Relaxed surfaces of CaBi4Nb2O11Te (Pmc21)

Miller indices refer to the conventional cell with roughly a = 18.8 Å, b = 5.5 Å, c = 5.6 Å. A slab's termination, or an adsorbate's site, needn't be the most stable one. Unless it was free, the lattice is the bulk crystal's, which may come from another functional.

A (100) slab (16 Bi, 4 Ca, 8 Nb, 44 O and 4 Te atoms), relaxed in r2SCAN:
76
Lattice="7.842 0 0 0.0848 7.8416 0 0 0 33.8732" pbc="T T F"
Te 4.586 2.802 7.592
Te 4.634 6.691 7.557
Bi 3.124 0.796 9.244
Bi 3.09 4.781 9.293
Bi 6.638 0.833 9.535
Bi 6.751 4.733 9.55
O 6.85 2.769 10.586
O 0.768 0.797 10.7
O 4.772 0.867 10.685
O 4.868 4.755 10.676
O 6.795 6.73 10.66
O 2.794 2.885 10.782
O 0.711 4.767 10.806
O 2.87 6.627 10.843
Bi 0.832 2.678 11.871
Bi 0.823 6.714 11.887
Bi 4.445 2.697 12.133
Bi 4.678 6.44 12.109
O 7.134 0.779 13.08
O 2.893 1.426 13.102
O 3.502 4.704 13.117
O 6.577 5.194 13.112
O 3.491 6.933 14.7
O 5.007 1.476 14.822
O 7.36 3.012 14.846
O 1.103 5.337 14.754
Nb 2.958 0.903 14.943
Nb 6.833 0.984 14.851
Nb 6.885 4.858 14.878
Nb 2.92 4.882 14.962
O 1.101 0.776 15.363
O 2.761 3.052 15.396
O 6.758 6.969 15.423
O 5.072 4.702 15.471
O 3.461 0.836 16.876
Ca 0.901 2.767 16.939
Ca 4.762 2.821 16.94
O 2.867 5.419 16.866
Ca 0.883 6.741 16.933
Ca 4.864 6.688 16.934
O 6.746 1.498 17.007
O 7.424 4.757 16.997
O 1.109 0.781 18.402
O 2.794 3.048 18.45
O 5.064 4.697 18.51
O 6.724 6.973 18.477
Nb 6.799 0.962 18.911
Nb 6.922 4.824 18.93
Nb 2.921 0.937 18.995
Nb 2.954 4.904 19.022
O 3.482 6.933 19.027
O 4.982 1.417 19.119
O 1.128 5.397 19.052
O 7.37 3.012 19.174
O 7.381 0.784 20.756
O 2.613 1.273 20.762
O 3.255 4.699 20.793
O 6.856 5.346 20.771
Bi 0.566 6.617 21.74
Bi 0.715 2.519 21.764
Bi 4.702 2.793 21.986
Bi 4.796 6.598 22.002
O 6.749 2.706 23.03
O 4.59 0.846 23.067
O 6.757 6.806 23.091
O 0.904 0.834 23.197
O 2.832 2.809 23.214
O 4.731 4.717 23.173
O 0.893 4.787 23.188
O 2.971 6.69 23.287
Bi 2.788 0.812 24.323
Bi 2.76 4.754 24.339
Bi 6.968 0.86 24.58
Bi 7.087 4.716 24.629
Te 0.671 2.77 26.316
Te 0.707 6.722 26.281

A (100) slab (8 Bi, 2 Ca, 4 Nb, 22 O and 2 Te atoms), relaxed in r2SCAN with the first 20 atoms held:
38
Lattice="5.5151 0 0 0 5.5751 0 0 0 31.8823" pbc="T T F"
Bi 4.252 2.348 12.016
Bi 1.263 5.135 12.016
O 4.552 0.186 13.117
O 0.963 2.974 13.117
O 3.035 1.816 14.789
O 2.48 4.604 14.789
Nb 1.414 2.77 14.921
Nb 4.101 5.557 14.921
O 0.224 1.366 15.422
O 5.291 4.154 15.422
O 3.685 0.306 16.937
Ca 4.171 2.617 16.937
O 1.83 3.094 16.937
Ca 1.344 5.405 16.937
O 0.224 1.366 18.451
O 5.291 4.154 18.451
Nb 1.414 2.77 18.952
Nb 4.101 5.557 18.952
O 3.035 1.816 19.084
O 2.48 4.604 19.084
Te 3.397 2.78 7.084
Te 2.119 5.568 7.084
Bi 1.449 2.518 9.441
Bi 4.066 5.306 9.441
O 2.861 1.245 10.606
O 2.654 4.033 10.606
O 0.09 1.146 10.826
O 5.425 3.934 10.826
O 4.607 0.177 20.754
O 0.908 2.965 20.754
Bi 4.384 2.366 21.898
Bi 1.131 5.154 21.898
O 0.227 1.212 23.099
O 5.288 3.999 23.099
O 2.988 1.335 23.416
O 2.527 4.122 23.416
Bi 1.579 2.494 24.568
Bi 3.936 5.282 24.568

A (100) slab (8 Bi, 2 Ca, 4 Nb, 22 O and 2 Te atoms), relaxed in r2SCAN with the first 20 atoms held:
38
Lattice="5.5151 0 0 0 5.5751 0 0 0 31.8823" pbc="T T F"
Bi 4.252 2.348 12.016
Bi 1.263 5.135 12.016
O 4.552 0.186 13.117
O 0.963 2.974 13.117
O 3.035 1.816 14.789
O 2.48 4.604 14.789
Nb 1.414 2.77 14.921
Nb 4.101 5.557 14.921
O 0.224 1.366 15.422
O 5.291 4.154 15.422
O 3.685 0.306 16.937
Ca 4.171 2.617 16.937
O 1.83 3.094 16.937
Ca 1.344 5.405 16.937
O 0.224 1.366 18.451
O 5.291 4.154 18.451
Nb 1.414 2.77 18.952
Nb 4.101 5.557 18.952
O 3.035 1.816 19.084
O 2.48 4.604 19.084
Te 2.194 0.159 7.037
Te 3.322 2.946 7.037
Bi 1.448 2.524 9.428
Bi 4.067 5.312 9.428
O 2.883 1.286 10.571
O 2.632 4.073 10.571
O 0.099 1.144 10.834
O 5.416 3.932 10.834
O 4.605 0.178 20.753
O 0.911 2.965 20.753
Bi 4.378 2.366 21.896
Bi 1.137 5.153 21.896
O 0.213 1.204 23.104
O 5.302 3.992 23.104
O 2.968 1.3 23.379
O 2.547 4.088 23.379
Bi 1.581 2.481 24.552
Bi 3.934 5.269 24.552
